Relaxed structures from a DFT study of Br on O's site at the I2 stacking fault on (0001) in ZnO (P63mc)

They can include metastable forms and reference structures, such as a clean host or a free molecule. Learned potentials proposed many of the starting structures, and made any amorphous part.

A guest at one site (BrO119Zn120, charge +1), relaxed in r2SCAN:
240
Lattice="9.7068 -5.6042 0 0 11.2085 0 -1.6178 -0.934 26.0828" pbc="T T T"
Zn 0.001 0.001 0.004
O 4.853 -2.802 1.96
O 8.094 -2.803 1.975
O 0.001 0 1.983
O 3.232 -0.003 1.974
O 6.472 0 1.962
O 1.613 2.801 1.974
O 4.854 2.802 1.96
O 8.088 2.807 1.975
O 0 5.604 1.96
O 3.236 5.604 1.962
O 6.475 5.601 1.975
O 1.62 8.411 1.975
Zn 6.469 -3.734 2.575
Zn 1.617 -0.933 2.604
Zn 4.857 -0.936 2.58
Zn 8.09 -0.93 2.58
Zn 0 1.866 2.603
Zn 3.239 1.87 2.576
Zn 6.468 1.867 2.58
Zn 1.618 4.674 2.58
Zn 4.85 4.668 2.58
Zn 8.091 4.671 2.603
Zn 0 7.469 2.575
Zn 3.24 7.471 2.58
O 6.465 -3.732 4.554
O 1.615 -0.932 4.593
O 4.86 -0.938 4.559
O 8.09 -0.926 4.559
O 0.001 1.864 4.593
O 3.243 1.872 4.554
O 6.465 1.865 4.559
O 1.618 4.678 4.559
O 4.848 4.666 4.559
O 8.094 4.673 4.592
O 0.001 7.465 4.554
O 3.243 7.469 4.559
Zn 4.852 -2.801 5.185
Zn 8.075 -2.792 5.16
Zn 0.001 0 5.214
Zn 3.252 0.008 5.16
Zn 6.472 0 5.182
Zn 1.634 2.812 5.16
Zn 4.856 2.803 5.185
Zn 8.089 2.784 5.16
Zn 0.001 5.602 5.185
Zn 3.236 5.604 5.182
Zn 6.456 5.613 5.16
Zn 1.619 8.389 5.16
O 8.061 -2.785 7.143
O 3.265 0.016 7.143
O 1.647 2.819 7.143
O 8.089 2.769 7.143
O 6.443 5.621 7.143
O 1.619 8.374 7.143
O 4.85 -2.799 7.167
O 0.001 0 7.241
O 6.472 0 7.164
O 4.858 2.805 7.168
O 0.001 5.599 7.167
O 3.236 5.604 7.164
Zn 1.685 -0.972 7.69
Zn 0.001 1.946 7.69
Zn 8.023 4.632 7.69
Zn 6.465 -3.732 7.789
Zn 4.863 -0.936 7.786
Zn 8.086 -0.925 7.785
Zn 3.243 1.872 7.789
Zn 6.466 1.861 7.785
Zn 1.622 4.679 7.786
Zn 4.845 4.669 7.785
Zn 0.001 7.465 7.789
Zn 3.242 7.465 7.785
O 1.671 -0.964 9.693
O 0.001 1.929 9.692
O 8.037 4.64 9.692
O 6.48 -3.741 9.776
O 4.858 -0.939 9.768
O 8.093 -0.928 9.768
Zn 0.001 0 9.812
O 3.228 1.864 9.776
O 6.465 1.868 9.768
O 1.616 4.676 9.768
O 4.851 4.665 9.768
O 0.001 7.482 9.776
O 3.243 7.472 9.768
Zn 4.858 -2.804 10.392
Zn 8.088 -2.792 10.391
Zn 3.246 -0.003 10.392
Zn 6.472 0 10.377
Zn 1.621 2.812 10.392
Zn 4.85 2.8 10.392
Zn 8.082 2.796 10.391
Zn 0.001 5.609 10.392
Zn 3.236 5.605 10.377
Zn 6.462 5.602 10.391
Zn 1.626 8.4 10.391
Br 0 0 12.335
O 4.841 -2.794 12.382
O 8.048 -2.734 12.388
O 3.315 0.002 12.388
O 6.472 0 12.363
O 8.051 2.733 12.388
O 4.867 2.81 12.382
O 1.659 2.87 12.388
O 0.001 5.59 12.382
O 3.236 5.604 12.363
O 6.393 5.606 12.388
O 1.657 8.337 12.388
Zn 3.23 -1.864 13.032
Zn 6.412 -1.821 13.038
Zn 8.079 0.859 13.037
Zn 4.924 0.963 13.038
Zn 0.001 3.729 13.032
Zn 6.478 3.74 13.031
Zn 3.296 3.783 13.038
Zn 1.629 6.463 13.038
Zn 4.783 6.567 13.037
Zn 7.713 -4.452 13.189
Zn 1.995 1.152 13.19
Zn 0.001 8.906 13.189
O 3.226 -1.862 15.007
O 6.455 -1.863 15.014
O 4.865 0.946 15.014
O 8.093 0.918 15.014
O 0 3.725 15.007
O 3.252 3.741 15.014
O 6.481 3.742 15.007
O 1.614 6.522 15.014
O 4.842 6.55 15.014
O 8.046 -4.645 15.083
O 1.661 0.959 15.083
O 0 9.291 15.083
Zn 6.413 -3.702 15.73
Zn 8.085 -0.953 15.662
Zn 1.62 -0.935 15.673
Zn 4.84 -0.921 15.663
Zn 0 1.871 15.673
Zn 3.294 1.902 15.73
Zn 6.49 1.874 15.662
Zn 1.622 4.652 15.663
Zn 4.868 4.683 15.662
Zn 8.087 4.669 15.672
Zn 0 7.405 15.73
Zn 3.218 7.478 15.663
O 1.616 -0.933 17.635
O 4.85 -0.93 17.629
O 8.088 -0.939 17.628
O 0 1.866 17.635
O 6.476 1.869 17.628
O 1.619 4.665 17.629
O 4.857 4.674 17.628
O 8.091 4.671 17.635
O 3.23 7.474 17.628
O 6.459 -3.729 17.673
O 3.248 1.875 17.673
O 0 7.458 17.673
Zn 8.088 -4.67 18.279
Zn 3.234 -1.867 18.277
Zn 6.467 -1.854 18.29
Zn 1.618 0.934 18.279
Zn 4.868 0.931 18.29
Zn 8.079 0.923 18.29
Zn 0 3.735 18.277
Zn 6.472 3.737 18.276
Zn 3.241 3.75 18.29
Zn 1.628 6.527 18.29
Zn 4.839 6.535 18.29
Zn 0 9.34 18.279
O 8.089 -4.67 20.244
O 3.236 -1.868 20.243
O 1.618 0.934 20.245
O 0 3.736 20.243
O 6.471 3.736 20.242
O 0 9.34 20.244
O 6.471 -1.864 20.252
O 4.858 0.934 20.252
O 8.086 0.931 20.252
O 3.237 3.74 20.252
O 1.621 6.536 20.252
O 4.85 6.537 20.252
Zn 6.471 -3.736 20.879
Zn 1.617 -0.934 20.88
Zn 4.851 -0.934 20.887
Zn 8.091 -0.936 20.888
Zn 0 1.867 20.88
Zn 3.236 1.868 20.879
Zn 6.473 1.872 20.888
Zn 1.616 4.668 20.887
Zn 4.857 4.67 20.888
Zn 8.089 4.67 20.881
Zn 0 7.473 20.879
Zn 3.235 7.475 20.888
O 6.472 -3.737 22.848
O 1.616 -0.934 22.849
O -0.001 1.867 22.849
O 3.235 1.868 22.849
O 8.089 4.67 22.849
O -0.001 7.473 22.848
O 4.852 -0.934 22.854
O 8.09 -0.934 22.855
O 6.472 1.87 22.854
O 1.617 4.669 22.854
O 4.856 4.67 22.854
O 3.236 7.473 22.855
Zn 8.089 -4.671 23.481
Zn 3.233 -1.866 23.481
Zn 6.471 -1.87 23.479
Zn 1.617 0.933 23.479
Zn 4.854 0.936 23.479
Zn 8.09 0.936 23.482
Zn 0 3.733 23.481
Zn 3.237 3.736 23.479
Zn 6.474 3.738 23.486
Zn 1.616 6.539 23.479
Zn 4.855 6.538 23.482
Zn -0.001 9.341 23.481
O 8.089 -4.673 25.454
O 3.233 -1.866 25.452
O 6.471 -1.871 25.451
O 1.616 0.933 25.453
O 4.856 0.935 25.451
O 8.09 0.937 25.455
O 0.001 3.733 25.452
O 3.238 3.738 25.451
O 6.474 3.738 25.458
O 1.615 6.539 25.451
O 4.856 6.537 25.455
O -0.002 9.342 25.454
Zn 6.474 -3.737 26.079
Zn 1.615 -0.935 26.079
Zn 4.854 -0.934 26.07
Zn -0.002 1.866 26.079
Zn 3.236 1.868 26.067
Zn 6.471 1.87 26.08
Zn -1.618 4.669 26.068
Zn 1.618 4.67 26.07
Zn 4.855 4.669 26.08
Zn 0.001 7.475 26.079
Zn 3.235 7.473 26.068

A guest at one site (BrO119Zn120, charge +1), relaxed in r2SCAN:
240
Lattice="9.7068 -5.6042 0 0 11.2085 0 -1.6178 -0.934 26.0828" pbc="T T T"
Zn 4.855 -2.8 0.005
Zn 8.091 -2.804 0.005
Zn 0.002 0.001 0.006
Zn 3.236 0.001 0.007
Zn 6.47 0.001 0.002
Zn 1.619 2.802 0.007
Zn 4.853 2.802 0.002
Zn 8.088 2.801 0.005
Zn 0.003 5.604 0.005
Zn 3.236 5.602 0.002
Zn 6.47 5.604 0.005
Zn 1.618 8.409 0.005
O 4.855 -2.8 1.976
O 8.092 -2.803 1.976
O 0.001 0.001 1.979
O 3.236 0.001 1.979
O 6.471 0 1.974
O 1.619 2.802 1.979
O 4.852 2.801 1.974
O 8.089 2.803 1.976
O 0.002 5.604 1.976
O 3.235 5.604 1.974
O 6.472 5.604 1.976
O 1.618 8.409 1.976
Zn 6.472 -3.736 2.596
Zn 1.618 -0.933 2.603
Zn 4.854 -0.934 2.602
Zn 8.089 -0.934 2.594
Zn 0.001 1.868 2.603
Zn 3.236 1.868 2.603
Zn 6.47 1.868 2.596
Zn 1.619 4.671 2.602
Zn 4.853 4.669 2.596
Zn 8.089 4.67 2.6
Zn 0.001 7.473 2.596
Zn 3.236 7.472 2.594
O 6.473 -3.736 4.571
O 1.619 -0.934 4.58
O 4.856 -0.934 4.578
O 8.09 -0.935 4.569
O 0.001 1.869 4.58
O 3.237 1.869 4.58
O 6.47 1.868 4.57
O 1.619 4.672 4.578
O 4.853 4.669 4.57
O 8.088 4.67 4.577
O 0.001 7.474 4.571
O 3.236 7.474 4.569
Zn 4.855 -2.806 5.188
Zn 8.087 -2.8 5.192
Zn -0.001 -0.001 5.192
Zn 3.238 0 5.193
Zn 6.477 0.002 5.188
Zn 1.619 2.804 5.193
Zn 4.857 2.804 5.192
Zn 8.089 2.798 5.188
Zn -0.003 5.608 5.188
Zn 3.24 5.608 5.188
Zn 6.468 5.606 5.188
Zn 1.619 8.403 5.192
O 4.857 -2.812 7.166
O 8.085 -2.799 7.172
O -0.004 -0.003 7.177
O 3.241 -0.002 7.177
O 6.482 0.003 7.167
O 1.619 2.808 7.177
O 4.859 2.805 7.172
O 8.087 2.792 7.166
O -0.007 5.612 7.166
O 3.244 5.612 7.167
O 6.462 5.607 7.166
O 1.619 8.401 7.172
Zn 6.473 -3.739 7.793
Zn 1.618 -0.94 7.771
Zn 4.871 -0.944 7.758
Zn 8.093 -0.933 7.794
Zn -0.005 1.872 7.771
Zn 3.242 1.872 7.772
Zn 6.47 1.865 7.794
Zn 1.618 4.691 7.758
Zn 4.851 4.671 7.794
Zn 8.072 4.661 7.758
Zn -0.001 7.476 7.793
Zn 3.238 7.476 7.794
O 4.893 -0.956 9.739
O 8.051 4.648 9.739
O 1.619 4.716 9.739
O 6.484 -3.745 9.777
O 1.619 -0.931 9.761
O 8.104 -0.939 9.777
O 0.003 1.868 9.761
O 3.235 1.868 9.761
O 6.461 1.859 9.777
O 4.841 4.666 9.777
O -0.001 7.487 9.777
O 3.239 7.487 9.777
Zn -0.045 -0.026 10.291
Zn 3.283 -0.026 10.291
Zn 1.619 2.856 10.291
Zn 4.868 -2.808 10.391
Zn 8.095 -2.804 10.399
Zn 6.485 -0.008 10.391
Zn 4.85 2.8 10.399
Zn 8.076 2.796 10.391
Zn 0.002 5.62 10.391
Zn 3.236 5.62 10.391
Zn 6.459 5.597 10.391
Zn 1.619 8.412 10.399
O -0.043 -0.025 12.3
O 3.281 -0.025 12.3
O 1.619 2.854 12.3
O 4.865 -2.799 12.38
O 8.1 -2.807 12.394
O 6.476 -0.009 12.38
O 4.844 2.797 12.394
O 8.08 2.805 12.38
O 0.008 5.613 12.38
O 3.23 5.613 12.38
O 6.469 5.595 12.38
O 1.619 8.419 12.394
Zn 1.619 0.935 12.48
Zn 8.08 -4.676 13
Zn 3.247 -1.873 13
Zn 6.479 -1.872 13.013
Zn 4.864 0.929 13
Zn 8.09 0.935 12.984
Zn 0.001 3.748 13
Zn 3.236 3.748 13
Zn 6.465 3.733 13.013
Zn 1.619 6.547 13.013
Zn 4.854 6.539 12.984
Zn -0.009 9.335 13
O 8.012 -4.673 14.997
O 3.278 -1.934 14.998
O 6.461 -1.862 15.004
Br 1.619 0.934 14.964
O 4.932 0.932 14.998
O 8.09 0.934 14.97
O 6.483 3.742 15.004
O -0.036 3.805 14.998
O 3.273 3.806 14.998
O 1.619 6.526 15.004
O 4.854 6.538 14.97
O -0.041 9.274 14.997
Zn 6.402 -3.714 15.648
Zn 8.036 -0.884 15.648
Zn 6.542 1.89 15.648
Zn 4.908 4.72 15.648
Zn -0.016 7.401 15.648
Zn 3.253 7.401 15.648
Zn 4.848 -0.93 15.653
Zn 1.619 4.663 15.653
Zn 8.096 4.674 15.653
Zn 1.619 -1.38 15.8
Zn -0.386 2.091 15.8
Zn 3.623 2.092 15.8
O 6.468 -3.736 17.62
O 4.853 -0.933 17.625
O 8.087 -0.931 17.62
O 6.476 1.869 17.62
O 1.618 4.669 17.625
O 4.856 4.673 17.62
O 8.091 4.671 17.625
O -0.001 7.469 17.62
O 3.238 7.469 17.62
O 1.618 -0.977 17.686
O -0.037 1.89 17.686
O 3.274 1.89 17.686
Zn 1.618 0.934 18.239
Zn 8.056 -4.69 18.313
Zn 3.27 -1.887 18.313
Zn 6.474 -1.869 18.271
Zn 4.888 0.914 18.313
Zn 8.09 0.934 18.28
Zn 6.47 3.735 18.271
Zn 0.001 3.776 18.313
Zn 3.236 3.776 18.313
Zn 1.618 6.541 18.271
Zn 4.854 6.538 18.28
Zn -0.034 9.321 18.313
O 6.473 -1.868 20.236
O 1.619 0.934 20.21
O 8.09 0.934 20.241
O 6.471 3.736 20.236
O 1.618 6.54 20.236
O 4.854 6.539 20.241
O 8.082 -4.674 20.265
O 3.244 -1.872 20.265
O 4.861 0.93 20.265
O 0.001 3.745 20.265
O 3.236 3.745 20.265
O -0.007 9.336 20.265
Zn 6.466 -3.73 20.895
Zn 1.618 -0.928 20.877
Zn 4.862 -0.938 20.903
Zn 8.082 -0.931 20.894
Zn 0.006 1.865 20.877
Zn 3.231 1.865 20.877
Zn 6.478 1.874 20.894
Zn 1.618 4.68 20.903
Zn 4.862 4.673 20.894
Zn 8.082 4.666 20.903
Zn 0.002 7.465 20.895
Zn 3.235 7.464 20.894
O 1.618 -0.932 22.844
O 0.002 1.867 22.844
O 3.234 1.867 22.844
O 6.47 -3.734 22.857
O 4.856 -0.935 22.863
O 8.087 -0.933 22.856
O 6.473 1.87 22.856
O 1.618 4.672 22.863
O 4.857 4.671 22.856
O 8.088 4.669 22.863
O 0.001 7.47 22.857
O 3.235 7.47 22.856
Zn 8.092 -4.668 23.488
Zn 3.232 -1.867 23.487
Zn 6.472 -1.868 23.498
Zn 1.618 0.934 23.488
Zn 4.852 0.937 23.486
Zn 8.089 0.934 23.494
Zn -0.001 3.733 23.487
Zn 3.237 3.733 23.486
Zn 6.471 3.736 23.499
Zn 1.618 6.539 23.498
Zn 4.854 6.538 23.494
Zn 0.004 9.341 23.488
O 8.091 -4.67 25.456
O 3.234 -1.867 25.455
O 6.472 -1.868 25.463
O 1.617 0.934 25.455
O 4.853 0.935 25.455
O 8.09 0.934 25.461
O 0 3.734 25.455
O 3.236 3.735 25.455
O 6.472 3.737 25.464
O 1.618 6.539 25.463
O 4.854 6.539 25.461
O 0.002 9.342 25.456

A guest at one site (BrO119Zn120, charge +1), relaxed in r2SCAN:
240
Lattice="9.7068 -5.6042 0 0 11.2085 0 -1.6178 -0.934 26.0828" pbc="T T T"
O -0.006 -0.005 1.947
O 6.478 -0.005 1.946
O 3.236 5.611 1.946
O 4.853 -2.811 1.953
O 8.083 -2.798 1.953
O 3.236 0.002 1.983
O 1.62 2.8 1.983
O 4.851 2.8 1.983
O 8.096 2.807 1.953
O -0.008 5.607 1.953
O 6.479 5.607 1.953
O 1.619 8.397 1.953
Zn 6.472 -3.737 2.576
Zn 1.603 -0.945 2.553
Zn 4.869 -0.945 2.553
Zn 8.09 -0.935 2.58
Zn -0.016 1.859 2.553
Zn 3.236 1.867 2.6
Zn 6.488 1.859 2.553
Zn 1.617 4.688 2.553
Zn 4.855 4.688 2.553
Zn 8.089 4.669 2.58
Zn 0 7.472 2.576
Zn 3.236 7.472 2.58
O 1.59 -0.952 4.535
O 4.883 -0.952 4.536
O -0.029 1.852 4.535
O 6.501 1.852 4.535
O 1.618 4.703 4.536
O 4.855 4.703 4.535
O 6.472 -3.737 4.557
O 8.091 -0.935 4.563
O 3.236 1.867 4.622
O 8.088 4.669 4.563
O 0.001 7.472 4.557
O 3.236 7.473 4.563
Zn 3.236 -0.074 5.078
Zn 1.555 2.838 5.079
Zn 4.918 2.838 5.079
Zn 4.857 -2.812 5.178
Zn 8.08 -2.8 5.178
Zn -0.003 -0.003 5.186
Zn 6.476 -0.003 5.186
Zn 8.099 2.804 5.178
Zn -0.006 5.611 5.178
Zn 3.236 5.608 5.186
Zn 6.479 5.611 5.178
Zn 1.616 8.396 5.179
O 3.236 -0.059 7.078
O 1.568 2.83 7.078
O 4.904 2.83 7.078
O 4.849 -2.812 7.161
O 8.085 -2.794 7.161
O 0.018 0.01 7.175
O 6.454 0.01 7.175
Zn 3.236 1.867 7.215
O 8.095 2.81 7.161
O -0.009 5.604 7.161
O 3.236 5.583 7.175
O 6.482 5.604 7.161
O 1.624 8.397 7.161
Zn 6.472 -3.737 7.768
Zn 1.626 -0.947 7.783
Zn 4.847 -0.947 7.783
Zn 8.079 -0.928 7.782
Zn -0.006 1.88 7.783
Zn 6.479 1.88 7.783
Zn 1.604 4.669 7.783
Zn 4.868 4.669 7.783
Zn 8.101 4.676 7.782
Zn 0.001 7.472 7.768
Zn 3.236 7.459 7.782
O 6.472 -3.737 9.75
Br 3.236 1.868 9.733
O 0.001 7.472 9.75
O 1.59 -1.007 9.775
O 4.883 -1.007 9.775
O 8.069 -0.923 9.767
O -0.076 1.879 9.775
O 6.549 1.879 9.775
O 1.57 4.731 9.775
O 4.902 4.73 9.775
O 8.11 4.681 9.767
O 3.236 7.448 9.768
Zn 4.862 -2.881 10.421
Zn 8.018 -2.77 10.421
Zn 0.017 0.009 10.408
Zn 6.456 0.009 10.408
Zn 8.162 2.834 10.421
Zn -0.063 5.65 10.421
Zn 3.236 5.586 10.408
Zn 6.536 5.65 10.421
Zn 1.611 8.327 10.421
Zn 3.236 -0.434 10.591
Zn 1.243 3.019 10.591
Zn 5.23 3.019 10.592
O 4.849 -2.82 12.399
O 8.077 -2.789 12.399
O 0.015 0.007 12.386
O 6.458 0.007 12.386
O 8.102 2.815 12.399
O -0.017 5.608 12.399
O 3.236 5.588 12.386
O 6.49 5.608 12.399
O 1.624 8.388 12.399
O 3.236 -0.051 12.481
O 1.575 2.827 12.481
O 4.897 2.827 12.482
Zn 8.107 -4.658 13.044
Zn 6.452 -1.86 13.045
Zn 8.072 0.946 13.045
Zn 1.616 6.516 13.044
Zn 4.856 6.516 13.045
Zn 0.021 9.349 13.044
Zn 3.236 -1.941 13.121
Zn 1.615 0.931 13.069
Zn 4.858 0.931 13.07
Zn 3.236 3.74 13.069
Zn -0.062 3.772 13.122
Zn 6.534 3.772 13.122
O 8.095 -4.666 15.015
O 6.464 -1.866 15.015
O 1.618 0.933 15.035
O 4.854 0.933 15.036
O 8.084 0.938 15.015
O 3.236 3.735 15.035
O 1.617 6.53 15.015
O 4.855 6.53 15.016
O 0.008 9.342 15.015
O 3.236 -1.887 15.068
O -0.016 3.745 15.068
O 6.488 3.745 15.068
Zn 6.472 -3.737 15.657
Zn 1.618 -0.934 15.679
Zn 4.854 -0.934 15.68
Zn 8.066 -0.921 15.683
Zn 0.001 1.867 15.679
Zn 3.236 1.867 15.679
Zn 6.471 1.867 15.68
Zn 1.619 4.67 15.68
Zn 4.853 4.669 15.68
Zn 8.113 4.683 15.683
Zn 3.236 7.445 15.683
Zn 0.001 7.472 15.657
O 6.472 -3.737 17.626
O 1.618 -0.934 17.642
O 4.854 -0.935 17.643
O 8.083 -0.932 17.645
O 0 1.867 17.642
O 3.235 1.867 17.642
O 6.471 1.867 17.643
O 1.618 4.67 17.643
O 4.853 4.669 17.643
O 8.096 4.673 17.644
O 0.001 7.472 17.626
O 3.236 7.465 17.645
Zn 8.088 -4.667 18.277
Zn 3.235 -1.872 18.273
Zn 6.469 -1.873 18.278
Zn 1.618 0.933 18.28
Zn 4.853 0.933 18.279
Zn 8.092 0.937 18.276
Zn -0.003 3.737 18.272
Zn 3.235 3.735 18.279
Zn 6.475 3.738 18.273
Zn 1.613 6.537 18.278
Zn 4.859 6.538 18.276
Zn 0.003 9.336 18.277
O 8.09 -4.669 20.244
O 3.235 -1.869 20.242
O 6.47 -1.87 20.245
O 1.618 0.933 20.247
O 4.852 0.933 20.246
O 8.09 0.935 20.244
O 0 3.735 20.242
O 3.235 3.734 20.246
O 6.474 3.737 20.243
O 1.616 6.537 20.245
O 4.855 6.538 20.244
O 0.002 9.339 20.245
Zn 6.472 -3.738 20.875
Zn 1.619 -0.934 20.876
Zn 4.852 -0.935 20.874
Zn 8.09 -0.935 20.87
Zn 0.001 1.868 20.876
Zn 3.235 1.867 20.878
Zn 6.471 1.868 20.871
Zn 1.617 4.668 20.874
Zn 4.854 4.669 20.871
Zn 8.091 4.671 20.873
Zn 0 7.473 20.875
Zn 3.236 7.472 20.87
O 6.473 -3.739 22.846
O 1.618 -0.933 22.849
O 4.851 -0.934 22.847
O 8.091 -0.936 22.842
O 0.002 1.866 22.849
O 3.233 1.866 22.85
O 6.469 1.866 22.843
O 1.617 4.667 22.847
O 4.851 4.669 22.843
O 8.091 4.671 22.847
O -0.001 7.474 22.846
O 3.236 7.474 22.842
Zn 8.091 -4.67 23.472
Zn 3.234 -1.869 23.472
Zn 6.472 -1.869 23.461
Zn 1.618 0.933 23.479
Zn 4.852 0.934 23.471
Zn 8.088 0.933 23.463
Zn -0.001 3.734 23.472
Zn 3.236 3.734 23.471
Zn 6.471 3.735 23.46
Zn 1.618 6.538 23.461
Zn 4.853 6.537 23.463
Zn 0.002 9.341 23.472
O 3.231 -1.869 25.45
O 6.472 -1.869 25.435
O 4.851 0.937 25.449
O 8.089 0.933 25.438
O -0.002 3.731 25.449
O 3.238 3.731 25.449
O 6.471 3.735 25.435
O 1.618 6.538 25.435
O 4.853 6.537 25.438
O 8.092 -4.668 25.45
O 1.618 0.933 25.458
O 0.005 9.34 25.45
Zn 6.468 -3.734 26.057
Zn 1.618 -0.934 26.077
Zn 4.856 -0.936 26.051
Zn 8.085 -0.933 26.057
Zn 0.001 1.867 26.077
Zn 3.235 1.867 26.077
Zn 6.475 1.87 26.057
Zn 1.618 4.673 26.051
Zn 4.858 4.671 26.057
Zn 8.086 4.668 26.051
Zn 0.001 7.467 26.057
Zn 3.235 7.467 26.057
